Relaxed structures: Cs4CuAgAs2

In Cs4CuAgAs2, every Ag atom was replaced by In, Au or Hg. Each began in the structure of Cs4CuAgAs2, and the atoms and the lattice relaxed within its symmetry.

Cs4CuAgAs2 (C2/m), relaxed in r2SCAN (VASP):
{"group": "C2/m", "cell": {"a": 7.924, "b": 11.229, "c": 6.492, "beta": 91.1}, "sites": [["Ag", "2c", 0, 0, 0.5], ["As", "4i", 0.2279, 0, 0.2323], ["Cs", "8j", 0.1511, 0.3315, 0.2503], ["Cu", "2a", 0, 0, 0]]}

Cs4InCuAs2 (C2/m), unstable to distortion according to a learned potential, relaxed in PBEsol (VASP):
{"group": "C2/m", "cell": {"a": 8.36, "b": 11.154, "c": 5.942, "beta": 92.04}, "sites": [["As", "4i", 0.2428, 0, 0.2169], ["Cs", "8j", 0.1385, 0.3292, 0.2563], ["Cu", "2a", 0, 0, 0], ["In", "2c", 0, 0, 0.5]]}

Cs4CuAuAs2 (C2/m), relaxed in PBEsol (VASP):
{"group": "C2/m", "cell": {"a": 7.731, "b": 11.03, "c": 6.396, "beta": 90.84}, "sites": [["As", "4i", 0.2324, 0, 0.2343], ["Au", "2c", 0, 0, 0.5], ["Cs", "8j", 0.155, 0.3312, 0.2516], ["Cu", "2a", 0, 0, 0]]}

Cs4CuHgAs2 (C2/m), unstable to distortion according to a learned potential, relaxed in PBEsol (VASP):
{"group": "C2/m", "cell": {"a": 8.101, "b": 11.096, "c": 6.151, "beta": 91.17}, "sites": [["As", "4i", 0.2366, 0, 0.2256], ["Cs", "8j", 0.1426, 0.3301, 0.2531], ["Cu", "2a", 0, 0, 0], ["Hg", "2c", 0, 0, 0.5]]}

Cs4CuAuAs2 (C2/m), held on the lattice of Cs4CuAgAs2, relaxed in r2SCAN (VASP):
{"group": "C2/m", "cell": {"a": 7.924, "b": 11.229, "c": 6.494, "beta": 91.1}, "sites": [["As", "4i", 0.226, 0, 0.2349], ["Au", "2c", 0, 0, 0.5], ["Cs", "8j", 0.1548, 0.3317, 0.2518], ["Cu", "2a", 0, 0, 0]]}

Cs4CuAuAs2 (C2/m), held on the lattice of Cs4CuAgAs2, relaxed in PBEsol (VASP):
{"group": "C2/m", "cell": {"a": 7.836, "b": 11.047, "c": 6.328, "beta": 91.03}, "sites": [["As", "4i", 0.2317, 0, 0.2349], ["Au", "2c", 0, 0, 0.5], ["Cs", "8j", 0.1541, 0.3313, 0.2518], ["Cu", "2a", 0, 0, 0]]}
